Relaxed structures: Zn0.1875Cd0.8125Se/Zn0.3125Cd0.25Mg0.4375S0.625Se0.375 on InP(001)

Each layer is strained to the substrate's lattice, and an alloy is one quasirandom cell.

Bulk Zn0.3125Cd0.25Mg0.4375S0.625Se0.375, strained in its (001) plane (4 Cd, 7 Mg, 10 S, 6 Se and 5 Zn atoms), relaxed in r2SCAN+rVV10:
32
Lattice="8.3226 0 0 0 8.3226 0 0 0 10.928" pbc="T T T"
Zn 0.133 4.181 0.617
Cd 4.048 4.156 0.627
Mg 0.053 8.304 0.659
Mg 4.108 8.311 0.664
Se 6.359 4.177 1.925
S 6.252 8.305 1.919
S 1.966 4.233 2.067
S 2.067 8.243 2.058
Mg 6.299 2.018 3.298
Mg 2.009 2.083 3.27
Zn 2.081 6.227 3.341
Mg 6.235 6.304 3.357
Se 4.141 2.062 4.631
S 4.087 6.248 4.595
Se 0.012 2.121 4.836
Se 0.07 6.209 4.795
Cd 4.163 4.216 6.136
Zn 8.302 4.177 6.202
Cd 4.041 8.254 6.182
Mg 0.111 8.321 6.257
S 6.337 4.123 7.497
Se 6.275 0.062 7.584
Se 1.988 4.163 7.647
S 2.029 8.317 7.748
Zn 2.055 2.044 8.977
Mg 6.287 2.189 8.999
Cd 6.283 6.171 8.985
Zn 2.048 6.274 8.966
S 4.087 2.019 10.178
S 4.036 6.294 10.199
S 0.1 2.14 10.314
S 0.136 6.185 10.32

A superlattice of the two layers (25 Cd, 12 Mg, 14 S, 34 Se and 11 Zn atoms), relaxed in r2SCAN:
96
Lattice="8.3226 0 0 0 8.3226 0 0 0 35.0829" pbc="T T T"
Cd 4.142 4.246 0.717
Cd 8.321 4.183 0.713
Zn 0.024 8.294 0.781
Cd 4.135 8.254 0.753
Se 6.352 8.291 2.213
Se 2.064 4.174 2.325
Se 6.24 4.183 2.306
Se 1.967 8.306 2.259
Cd 6.309 2.049 3.845
Cd 2.009 2.061 3.884
Cd 1.993 6.258 3.917
Cd 6.321 6.266 3.903
Se 4.168 2.072 5.369
Se 4.161 6.245 5.389
Se 8.309 2.078 5.591
Se 8.314 6.238 5.633
Cd 4.158 0.004 6.975
Zn 8.316 0.01 6.957
Zn 8.316 4.145 6.968
Cd 4.159 4.153 6.976
Se 1.958 0 8.414
Se 6.355 0 8.416
Se 1.955 4.158 8.44
Se 6.359 4.158 8.441
Cd 2.005 2.065 10.043
Cd 6.313 2.065 10.039
Cd 2.004 6.256 10.045
Cd 6.313 6.254 10.042
Se 4.161 2.076 11.547
Se 4.161 6.242 11.557
Se 8.318 1.976 11.742
Se 8.317 6.347 11.752
Cd 4.176 0.004 13.177
Zn 8.309 0.007 13.199
Cd 4.168 4.153 13.157
Cd 8.319 4.157 13.217
Se 1.97 0.011 14.638
Se 6.355 0.017 14.68
Se 2.103 4.145 14.777
Se 6.225 4.135 14.795
Cd 2.044 2.032 16.335
Cd 2.05 6.283 16.291
Cd 6.286 6.266 16.317
Cd 6.3 2.046 16.391
Se 4.149 1.963 17.912
Se 4.158 6.354 17.851
Se 0.039 2.112 18.048
Se 0.019 6.197 17.958
Cd 4.11 4.183 19.318
Zn 0.077 4.198 19.376
Mg 0.013 8.27 19.448
Mg 4.147 8.289 19.495
Se 6.351 4.181 20.733
S 1.984 4.252 20.749
S 2.059 8.238 20.808
S 6.261 8.292 20.76
Mg 2.023 2.108 21.98
Mg 6.305 2.018 22.082
Zn 2.075 6.217 22.082
Mg 6.216 6.293 22.162
Se 4.13 2.068 23.371
S 4.066 6.248 23.36
Se 0.075 6.2 23.546
Se 0.043 2.123 23.569
Cd 4.162 4.21 24.888
Zn 8.306 4.169 24.943
Cd 4.032 8.267 24.927
Mg 0.108 8.321 24.978
S 6.342 4.113 26.232
Se 6.28 0.064 26.314
Se 1.984 4.164 26.385
S 2.015 8.32 26.484
Zn 2.049 2.049 27.703
Mg 6.289 2.183 27.732
Cd 6.297 6.167 27.708
Zn 2.046 6.274 27.694
S 4.091 2.047 28.888
S 4.042 6.28 28.913
S 0.097 2.147 29.047
S 0.141 6.182 29.06
Mg 4.116 0 30.245
Zn 0.141 4.18 30.293
Cd 4.045 4.161 30.306
Mg 0.055 8.31 30.3
S 6.229 8.312 31.502
Se 6.364 4.176 31.597
S 2.104 8.268 31.644
S 1.965 4.231 31.762
Mg 2.046 2.048 32.926
Mg 6.274 1.986 32.906
Zn 2.106 6.291 32.959
Mg 6.195 6.34 32.953
S 4.092 6.259 34.23
Se 4.166 2.079 34.305
Se 0.05 6.378 34.339
Se 8.317 1.94 34.414
